Relaxed surfaces of Sr3Ni2Ga3 (C2/m)

Miller indices refer to the conventional cell with roughly a = 17.4 Å, b = 4.2 Å, c = 5.6 Å, beta = 99.5°. A slab's termination, or an adsorbate's site, needn't be the most stable one. Unless it was free, the lattice is the bulk crystal's, which may come from another functional.

A (001) slab (9 Ga, 6 Ni and 9 Sr atoms), relaxed in r2SCAN with the first 11 atoms held:
24
Lattice="4.0939 0 0 2.0469 8.7042 0 0 0 31.4221" pbc="T T F"
Sr 4.094 3.995 12.804
Ga 2.047 1.357 13.159
Sr 2.047 7.422 13.513
Ga 2.047 4.437 15.52
Ni 4.094 5.599 15.473
Sr 4.094 1.809 15.888
Ni 2.047 6.723 16.304
Ga 4.094 7.885 16.257
Sr 4.094 4.9 18.263
Ga 2.047 2.261 18.618
Sr 2.047 8.327 18.972
Sr 2.049 4.687 7.485
Ga 4.097 6.725 8.752
Ni 4.094 4.446 9.73
Sr 4.094 0.695 10.165
Ni 2.047 5.905 10.277
Ga 2.047 3.467 10.352
Ga 4.093 6.795 11.194
Ni 4.094 6.544 20.913
Ga 2.047 5.412 21.119
Sr 4.094 2.75 21.363
Ga 2.047 0.194 21.491
Ni 2.047 7.762 21.769
Sr 4.094 6.541 23.624

A (100) slab (6 Ga, 4 Ni and 6 Sr atoms), relaxed in r2SCAN with the first 6 atoms held:
16
Lattice="4.0939 0 0 0 5.5333 0 0 0 29.9214" pbc="T T F"
Ni 0 5.324 11.507
Ni 2.047 4.32 12.48
Sr 2.047 1.425 13.626
Ga 0 4.176 13.634
Ga 0 1.344 16.287
Sr 2.047 4.111 16.287
Sr 0 0.189 7.697
Ga 2.047 3.086 7.949
Ga 2.047 5.359 10.263
Sr 0 2.654 10.474
Sr 2.047 1.235 18.933
Ga 0 4.029 18.983
Ni 2.047 3.888 20.145
Ni 0 2.771 21.018
Ga 2.047 2.486 22.066
Sr 0 5.387 22.223

A (31-1) slab (12 Ga, 8 Ni and 12 Sr atoms), relaxed in r2SCAN:
32
Lattice="6.8831 0 0 2.0871 9.5116 0 0 0 26.7569" pbc="T T F"
Ni 7.431 2.631 8.028
Ga 5.959 4.407 8.55
Sr 2.337 4.832 8.56
Sr 5.022 7.608 8.751
Sr 4.819 1.451 9.167
Ga 1.878 8.066 9.381
Ga 1.367 0.972 9.509
Ni 6.959 3.025 10.242
Ni 4.773 4.715 10.535
Ga 3.386 6.48 11.473
Ga 5.209 9.363 11.533
Sr 6.881 6.388 11.655
Ga 5.668 3.215 12.12
Sr 6.81 0.04 12.211
Sr 2.247 3.074 12.199
Ni 4.258 4.853 13.076
Ni 2.277 6.074 13.681
Sr 4.521 1.375 14.546
Ga 7.75 7.712 14.637
Sr 4.288 7.853 14.558
Sr 6.537 4.539 15.101
Ga 1.326 1.564 15.224
Ga 3.15 4.447 15.284
Ni 1.762 6.212 16.221
Ni 6.46 7.902 16.514
Ga 3.081 0.443 17.248
Ga 4.658 2.861 17.376
Sr 8.6 9.476 17.589
Sr 1.513 3.319 18.006
Sr 4.198 6.095 18.197
Ga 7.459 6.52 18.207
Ni 5.987 8.296 18.729

A (31-1) slab (18 Ga, 12 Ni and 18 Sr atoms), relaxed in r2SCAN:
48
Lattice="6.8831 0 0 2.0871 9.5116 0 0 0 32.6992" pbc="T T F"
Ni 7.405 2.563 8.053
Ga 5.937 4.34 8.525
Sr 2.307 4.782 8.566
Sr 5.081 7.503 8.551
Sr 4.754 1.396 9.135
Ga 1.948 8.025 9.364
Ga 1.283 0.876 9.506
Ni 6.879 2.974 10.262
Ni 4.747 4.633 10.507
Ga 3.423 6.587 11.333
Ga 4.958 9.15 11.33
Sr 6.852 6.326 11.589
Sr 6.568 0.035 12.203
Sr 2.25 2.945 12.178
Ga 5.642 3.169 12.191
Ni 4.24 4.912 12.93
Ni 2.278 6.198 13.513
Sr 4.349 7.857 14.518
Ga 7.744 7.754 14.624
Ga 0.903 1.445 14.961
Sr 4.374 1.403 14.959
Ga 3.211 4.57 15.044
Sr 6.602 4.542 15.123
Ni 1.902 6.207 16.045
Ni 6.646 7.55 16.655
Sr 8.83 9.215 17.576
Sr 2.087 2.843 17.74
Ga 5.559 2.8 17.738
Ga 5.338 9.187 17.656
Ga 7.687 6.004 18.076
Sr 4.2 5.901 18.181
Ni 6.27 7.56 19.186
Ni 4.308 8.845 19.769
Ga 0.819 1.077 20.508
Sr 4.211 1.301 20.521
Sr 6.776 4.211 20.496
Sr 1.696 7.431 21.11
Ga 3.59 4.607 21.369
Ga 5.126 7.17 21.366
Ni 3.802 9.125 22.192
Ni 6.465 1.271 22.438
Ga 5.179 3.37 23.194
Ga 6.6 5.732 23.335
Sr 1.707 2.849 23.564
Sr 3.467 6.255 24.148
Sr 6.242 8.976 24.133
Ga 2.612 9.417 24.175
Ni 5.94 1.683 24.646

A (311) slab (12 Ga, 8 Ni and 12 Sr atoms), relaxed in r2SCAN with the first 16 atoms held:
32
Lattice="6.8831 0 0 2.5087 10.3527 0 0 0 25.0027" pbc="T T F"
Ni 4.28 1.389 10.43
Ga 3.357 3.535 11.052
Sr 6.812 3.523 11.055
Sr 4.522 6.676 11.136
Ga 7.964 6.676 11.136
Ga 5.687 9.818 11.221
Sr 9.115 9.83 11.218
Ni 2.255 1.611 11.843
Ni 4.354 9.903 13.16
Ga 0.922 1.696 13.782
Sr 4.377 1.684 13.785
Sr 2.087 4.838 13.866
Ga 5.529 4.838 13.866
Sr 6.681 7.991 13.948
Ga 3.252 7.979 13.951
Ni 9.212 10.125 14.573
Ni 6.787 3.411 8.025
Sr 2.4 5.32 8.23
Sr 2.139 1.345 8.416
Ga 5.86 5.507 8.451
Sr 7.037 8.574 8.462
Ga 5.705 1.447 8.59
Ga 3.705 8.418 8.569
Ni 4.653 3.55 9.139
Ni 1.956 7.964 15.864
Ga 2.904 3.096 16.433
Ga 7.787 10.067 16.413
Sr 6.455 2.94 16.54
Ga 7.632 6.008 16.551
Sr 4.47 10.169 16.587
Sr 4.209 6.195 16.773
Ni 6.705 8.103 16.977

A (001) slab (18 Ga, 12 Ni and 18 Sr atoms), relaxed in r2SCAN with the first 22 atoms held:
48
Lattice="4.0939 0 0 0 17.4084 0 0 0 31.7766" pbc="T T F"
Sr 0 3.995 12.804
Sr 2.047 12.699 12.804
Ga 2.047 1.357 13.159
Ga 0 10.061 13.159
Sr 2.047 7.422 13.513
Sr 0 16.126 13.513
Ga 2.047 4.437 15.52
Ni 0 5.599 15.473
Ga 0 13.141 15.52
Ni 2.047 14.303 15.473
Sr 0 1.809 15.888
Sr 2.047 10.513 15.888
Ni 2.047 6.723 16.304
Ga 0 7.885 16.257
Ni 0 15.427 16.304
Ga 2.047 16.589 16.257
Sr 0 4.9 18.263
Sr 2.047 13.604 18.263
Ga 2.047 2.261 18.618
Ga 0 10.965 18.618
Sr 2.047 8.327 18.972
Sr 0 17.031 18.972
Sr 0 13.477 7.459
Sr 2.047 5.758 8.162
Ga 2.047 15.503 8.736
Ni 2.047 13.238 9.728
Ni 0 4.516 10.001
Sr 0 0.677 10.15
Ni 0 14.706 10.232
Ga 2.047 3.352 10.295
Ga 0 12.287 10.331
Sr 2.047 9.63 10.392
Ga 0 6.882 10.655
Ni 2.047 5.724 10.873
Ga 2.047 15.521 11.192
Ga 0 14.21 20.585
Ni 0 6.598 20.903
Ga 2.047 5.44 21.122
Ga 2.047 0.034 21.446
Sr 0 2.692 21.385
Ga 0 8.97 21.482
Ni 2.047 15.024 21.545
Sr 2.047 11.645 21.627
Ni 2.047 7.806 21.776
Ni 0 16.492 22.049
Ga 0 14.227 23.041
Sr 0 6.564 23.615
Sr 2.047 16.253 24.317

A (20-1) slab (9 Ga, 6 Ni and 9 Sr atoms), relaxed in r2SCAN with the first 8 atoms held:
24
Lattice="4.0939 0 0 2.0469 9.5203 0 0 0 29.168" pbc="T T F"
Ga 4.094 9.496 12.691
Sr 2.047 3.572 12.759
Ni 4.094 0.954 13.319
Ga 4.094 5.937 13.982
Ni 2.047 1.399 14.645
Sr 2.047 8.302 15.204
Ga 4.094 2.378 15.272
Sr 2.047 4.742 16.477
Sr 2.047 6.022 7.717
Ga 2.047 2.757 7.784
Ni 4.094 3.585 8.489
Ga 4.094 7.869 9.379
Ni 2.047 4.011 9.809
Sr 4.094 1.035 9.992
Ga 4.094 5.156 10.295
Sr 2.047 7.159 11.747
Sr 2.047 1.231 17.711
Ga 4.094 7.067 17.65
Ni 2.047 8.042 18.229
Ga 4.094 3.633 19.204
Ni 4.094 8.54 19.543
Ga 2.047 9.487 20.127
Sr 2.047 6.083 20.245
Sr 2.047 2.126 21.284

A (110) slab (18 Ga, 12 Ni and 18 Sr atoms), relaxed in r2SCAN:
48
Lattice="8.9417 0 0 1.7607 10.9256 0 0 0 27.3469" pbc="T T F"
Ga 1.702 8.342 8.029
Ga 3.151 6.179 8.371
Ga 3.67 10.054 8.45
Ni 3.917 0.378 8.822
Sr 6.69 8.657 8.756
Sr 5.739 3.243 8.856
Ni 5.363 6.025 8.955
Sr 8.988 5.779 9.701
Sr 7.964 0.069 9.823
Sr 2.128 2.513 10.152
Ni 3.676 5.211 10.496
Ni 4.39 10.615 10.629
Ga 4.921 0.535 10.935
Sr 3.055 8.024 10.947
Ga 6.017 5.965 11.127
Ga 8.049 3.049 11.374
Ga 8.797 8.432 11.619
Ga 2.109 5.169 12.292
Ga 2.87 10.92 12.371
Ni 3.376 0.667 12.747
Ni 4.327 6.04 12.79
Sr 5.063 3.274 12.895
Sr 5.924 8.834 13.12
Sr 7.067 0.302 13.673
Sr 7.948 5.765 13.673
Sr 1.029 2.696 14.227
Sr 1.891 8.256 14.452
Ni 2.627 5.489 14.557
Ni 3.578 10.863 14.6
Ga 4.083 0.61 14.976
Ga 4.845 6.361 15.055
Ga 7.099 3.098 15.728
Ga 7.846 8.481 15.973
Ga 0.937 5.565 16.22
Ga 0.272 0.069 16.412
Sr 3.899 3.506 16.4
Ni 2.563 0.915 16.717
Ni 3.278 6.319 16.851
Sr 4.825 9.017 17.195
Sr 6.171 0.535 17.524
Sr 6.908 5.751 17.646
Ni 1.591 5.504 18.392
Ni 1.275 0.226 18.525
Sr 10.156 8.286 18.491
Sr 9.205 2.872 18.591
Ga 3.284 1.476 18.897
Ga 3.803 5.351 18.976
Ga 5.252 3.187 19.318

A (111) slab (12 Ga, 8 Ni and 12 Sr atoms), relaxed in r2SCAN:
32
Lattice="6.8831 0 0 0.0738 8.9414 0 0 0 26.7646" pbc="T T F"
Sr 0.026 1.565 7.49
Ni 2.692 2.985 7.847
Ga 3.713 0.88 8.102
Sr 1.947 6.995 8.615
Ga 5.468 7.826 8.703
Sr 4.667 4.207 9.431
Ga 1.298 3.939 9.518
Ni 1.939 1.604 9.554
Ga 0.416 0.208 10.654
Ni 6.809 2.527 10.823
Sr 3.953 0.279 11.187
Ga 3.066 6.087 11.691
Sr 6.514 6.204 11.859
Ga 5.348 3.129 12.571
Ni 6.287 0.906 12.702
Sr 1.952 3.199 12.71
Ni 4.274 1.616 14.062
Sr 1.8 8.263 14.055
Ga 5.288 8.334 14.194
Sr 4.121 5.259 14.906
Ga 0.686 5.376 15.074
Sr 6.609 2.243 15.577
Ni 3.826 8.936 15.941
Ga 3.263 2.313 16.11
Ni 1.74 0.918 17.211
Ga 2.454 7.523 17.247
Sr 5.969 7.256 17.334
Ga 5.168 3.637 18.062
Sr 1.806 4.468 18.15
Ga 6.849 1.642 18.663
Ni 1.061 8.478 18.917
Sr 3.653 0.956 19.274

A (10-1) slab (24 Ga, 16 Ni and 24 Sr atoms), relaxed in r2SCAN with the first 20 atoms held:
64
Lattice="8.1877 0 0 0 17.3834 0 0 0 27.3175" pbc="T T F"
Ni 0 2.873 11.721
Ni 4.094 2.873 11.721
Ni 2.047 3.68 12.863
Ni 6.141 3.68 12.863
Ga 0 4.797 13.184
Ga 4.094 4.797 13.184
Sr 0 13.484 13.167
Sr 4.094 13.484 13.167
Sr 2.047 7.408 13.659
Sr 6.141 7.408 13.659
Ga 2.047 16.1 13.659
Ga 6.141 16.1 13.659
Ga 0 10.019 14.134
Ga 4.094 10.019 14.134
Sr 0 1.333 14.151
Sr 4.094 1.333 14.151
Ni 2.047 11.137 14.454
Ni 6.141 11.137 14.454
Ni 0 11.944 15.597
Ni 4.094 11.944 15.597
Sr 0 13.7 7.61
Sr 4.094 13.703 7.612
Sr 2.048 8.503 8.232
Sr 6.14 8.503 8.232
Ga 0 10.81 8.916
Ga 4.094 10.812 8.916
Ni 2.046 11.964 9.039
Ni 6.141 11.964 9.039
Ni 0 12.848 10.198
Ni 4.094 12.847 10.198
Sr 2.045 5.057 10.405
Sr 6.143 5.057 10.405
Ga 2.048 13.995 10.375
Ga 6.14 13.995 10.375
Ga 0 7.741 10.649
Ga 4.094 7.736 10.651
Sr 0 16.593 10.914
Sr 4.094 16.591 10.918
Ga 2.048 1.755 11.433
Ga 6.14 1.755 11.433
Sr 2.047 10.417 11.481
Sr 6.141 10.417 11.481
Ga 2.044 13.061 15.858
Ga 6.144 13.061 15.858
Sr 1.965 4.48 16.065
Sr 6.223 4.48 16.065
Ga 4.094 7.195 16.224
Ga 0 7.315 16.174
Sr 0 15.584 16.541
Sr 4.094 15.564 16.479
Ga 1.966 0.863 16.644
Ga 6.222 0.863 16.644
Sr 2.057 9.765 16.92
Sr 6.131 9.765 16.92
Ni 0 1.982 17.133
Ni 4.094 1.603 17.339
Ga 4.094 3.736 18.28
Ni 2.057 2.531 18.536
Ni 6.131 2.531 18.536
Ga 0 3.618 18.846
Ga 2.811 0.081 18.895
Ga 5.377 0.081 18.895
Sr 0 0.738 20.012
Sr 4.094 2.193 20.875

A (511) slab (15 Ga, 10 Ni and 15 Sr atoms), relaxed in r2SCAN with the first 15 atoms held:
40
Lattice="6.8831 0 0 -1.9395 12.4929 0 0 0 26.2935" pbc="T T F"
Sr 2.363 4.653 11.456
Ga 5.792 4.665 11.455
Ni 4.69 2.615 11.807
Sr 0.074 7.712 12.224
Ga 3.515 7.712 12.224
Ni 4.28 0.317 12.642
Ga 1.238 10.759 12.993
Sr 4.667 10.772 12.993
Sr -0.072 2.262 13.718
Ga 3.357 2.275 13.718
Ni 2.255 0.224 14.069
Ga 1.08 5.322 14.486
Sr 4.522 5.322 14.486
Ni -0.094 10.419 14.904
Ga -1.196 8.369 15.255
Sr -1.625 12.426 7.849
Sr 4.702 3.276 8.25
Ga 3.802 0.228 8.252
Ni 2.346 5.118 8.429
Ga 1.401 3.014 8.667
Sr 4.808 7.071 9.114
Ga 1.371 7.026 9.297
Ni 0.2 4.985 9.55
Ga -0.956 10.067 10.025
Sr 2.375 10.075 9.969
Ni -0.238 2.685 10.322
Ga 5.348 0.685 10.507
Sr 2.023 0.688 10.938
Sr 2.144 8.375 15.275
Ga -1.016 12.332 15.97
Sr 2.512 12.411 16.043
Ni 4.736 10.287 16.301
Ga 5.419 3.06 16.629
Sr 2.039 2.916 16.699
Ni 4.354 7.93 17.111
Ga 3.136 5.917 17.374
Sr -0.278 6.009 17.653
Ga 3.194 9.832 18.007
Ni 2.148 7.823 18.258
Sr -0.185 9.943 18.294

A (511) slab (30 Ga, 20 Ni and 30 Sr atoms), relaxed in r2SCAN with the first 32 atoms held:
80
Lattice="6.8831 0 0 3.0042 24.9858 0 0 0 26.7107" pbc="T T F"
Sr 2.363 4.653 11.456
Ga 5.792 4.665 11.455
Sr 7.307 17.146 11.456
Ga 3.853 17.158 11.455
Ni 4.69 2.615 11.807
Ni 2.751 15.108 11.807
Ga 3.515 7.712 12.224
Sr 6.957 7.712 12.224
Sr 5.017 20.205 12.224
Ga 8.459 20.205 12.224
Ni 4.28 0.317 12.642
Ni 2.34 12.81 12.642
Sr 4.667 10.772 12.993
Ga 8.122 10.759 12.993
Ga 6.182 23.252 12.993
Sr 9.611 23.265 12.993
Ga 3.357 2.275 13.718
Sr 6.812 2.262 13.718
Sr 4.872 14.755 13.718
Ga 8.301 14.768 13.718
Ni 2.255 0.224 14.069
Ni 7.199 12.717 14.069
Ga 1.08 5.322 14.486
Sr 4.522 5.322 14.486
Sr 2.583 17.815 14.486
Ga 6.024 17.815 14.486
Ni 6.789 10.419 14.904
Ni 4.849 22.912 14.904
Sr 2.232 8.381 15.255
Ga 5.687 8.369 15.255
Ga 3.747 20.862 15.255
Sr 7.176 20.874 15.255
Sr 3.342 24.963 7.831
Ga 3.853 0.213 8.253
Sr 4.679 3.275 8.256
Ni 2.338 5.171 8.437
Sr 2.816 15.579 8.417
Ni 7.391 17.641 8.443
Ga 1.371 3.075 8.653
Ga 6.333 15.632 8.693
Sr 4.822 7.037 9.121
Sr 2.921 19.548 9.074
Ga 1.406 7.099 9.336
Ga 6.387 19.528 9.312
Ni 7.094 5.04 9.569
Ni 5.16 17.542 9.568
Sr 2.527 10.101 10.018
Ga 3.987 22.603 10.037
Sr 7.341 22.569 9.969
Ga 6.035 9.959 10.101
Ni 6.642 2.701 10.318
Ni 4.787 15.222 10.408
Ga 5.383 0.676 10.517
Sr 7.018 13.105 10.692
Ga 3.654 13.185 10.734
Sr 2.049 0.713 10.918
Sr 7.49 24.814 15.793
Ga 5.885 12.342 15.977
Sr 2.521 12.422 16.018
Ga 4.156 24.851 16.194
Ni 4.752 10.305 16.303
Ni 2.897 22.826 16.393
Ga 3.505 15.568 16.609
Ga 5.552 2.924 16.674
Sr 2.199 2.958 16.742
Sr 7.012 15.426 16.693
Ni 4.38 7.985 17.143
Ni 9.328 20.487 17.141
Ga 3.153 5.999 17.399
Ga 8.133 18.428 17.375
Sr 6.618 5.979 17.637
Sr 4.717 18.49 17.589
Ga 3.206 9.895 18.018
Ga 8.168 22.452 18.058
Ni 2.149 7.886 18.268
Sr 6.724 9.948 18.293
Ni 7.201 20.356 18.273
Ga 2.683 0.328 18.457
Sr 4.861 22.252 18.455
Sr 6.198 0.564 18.879

A (20-1) slab (18 Ga, 12 Ni and 18 Sr atoms), relaxed in r2SCAN:
48
Lattice="8.1877 0 0 2.0469 9.5203 0 0 0 30.3728" pbc="T T F"
Sr 8.016 0.238 7.933
Sr 2.039 5.562 8.687
Ga 6.068 2.621 8.943
Sr 6.104 6.113 8.947
Ga 2.036 2.32 9.089
Ni 8.175 3.361 9.568
Ni 4.032 3.393 9.667
Ga 3.645 8.076 10.063
Ga 8.564 7.947 10.177
Ni 6.13 4.001 10.878
Ni 2.01 3.834 10.958
Sr 4.126 0.881 11.089
Ga 8.201 5.002 11.374
Sr 8.17 1.178 11.499
Ga 4.053 4.924 11.482
Sr 2.058 7.135 12.833
Sr 6.13 7.138 12.755
Ga 2.054 0.009 13.905
Sr 2.068 3.523 13.931
Sr 6.116 3.551 13.884
Ga 8.182 9.497 13.898
Ni 8.186 0.945 14.537
Ni 4.098 0.965 14.476
Ga 4.094 5.937 15.186
Ga 8.188 5.937 15.186
Ni 6.142 1.408 15.836
Ni 2.043 1.388 15.896
Sr 6.12 8.35 16.441
Ga 4.087 2.344 16.468
Ga 8.193 2.376 16.474
Sr 2.072 8.322 16.488
Sr 6.13 4.739 17.54
Sr 2.058 4.735 17.618
Sr 6.158 1.175 18.874
Ga 4.134 6.95 18.891
Ga 8.175 6.871 18.998
Sr 2.015 1.472 19.284
Ni 6.177 8.039 19.415
Ni 2.058 7.872 19.495
Ga 7.811 3.926 20.196
Ga 4.543 3.798 20.31
Ni 4.155 8.48 20.706
Ni 8.201 8.512 20.804
Ga 4.104 0.033 21.283
Sr 2.083 5.761 21.426
Ga 2.12 9.252 21.43
Sr 6.149 6.312 21.686
Sr 6.313 2.115 22.44
